Computed properties of CaAl2P2 (P63/mmc)

CaAl2P2 was built from MgIn2P2 (P63/mmc; itself a constructed crystal) by replacing In by Al, then replacing Mg by Ca.

Method
The geometry is from r2SCAN (VASP, 450 eV cutoff) under symmetry constraints. Values from the hybrid HSE06 (VASP), PBEsol (VASP) and the machine-learned potential MACE-MPA-0 follow a separate relaxation.

Computing times, on virtual CPUs of a shared Intel Xeon server
Method | k-points | One run
r2SCAN (VASP) | 9×9×2 | not given
r2SCAN (GPAW) | 9×9×2 | 6.8 min on 2 CPUs
PBEsol (VASP) | 9×9×2 | not given
MGGAC (VASP) | 9×9×2 | not given
r2SCAN+D3(BJ) (VASP) | 9×9×2 | not given
HSE06 (VASP) | 8×8×2 | not given
MACE-MPA-0 | n/a | under 1 s on 1 CPU
One run is the wall time to compute the 10-atom cell from scratch, at fixed geometry with those k-points, plus any analysis of its bands, orbitals and charges, which differs between methods. HSE06 (VASP) takes its exact exchange from every second k-point along each axis.

The formation energy's elemental references include orthorhombic P.

Properties
Property | r2SCAN | HSE06 | PBEsol | MACE-MPA-0
Band gap (eV) | 0.53 | 0.91 | 0.20 | n/a
Formation energy (eV/atom) | −0.886 | −0.849 | −0.747 | −0.743
Volume per atom (Å³) | 21.33 | 21.28 | 20.98 | 21.41
Bulk modulus (GPa) | 74 | n/a | 71 | 70
Harmonic-mean electron mass (m_e) | 0.346 | n/a | n/a | n/a
Harmonic-mean hole mass (m_e) | 0.25 | n/a | n/a | n/a
Shear modulus (GPa) | 52 | n/a | 47 | 45
Debye temperature from elasticity (K) | 551 | n/a | 521 | 510
Highest TO phonon at Γ (cm⁻¹) | n/a | n/a | 440 | 403

In r2SCAN the gap is indirect; the valence edge is mainly P p.

Stability
At 0 K, PBEsol finds no imaginary vibration at the zone centre.

Structure
data_CaAl2P2
_symmetry_space_group_name_H-M 'P63/mmc'
_symmetry_Int_Tables_number 194
_cell_length_a 3.831
_cell_length_b 3.831
_cell_length_c 16.776
_cell_angle_alpha 90
_cell_angle_beta 90
_cell_angle_gamma 120
loop_
_atom_site_label
_atom_site_fract_x
_atom_site_fract_y
_atom_site_fract_z
Ca1 0 0 0
P1 0.6667 0.3333 0.1136
Al1 0.3333 0.6667 0.173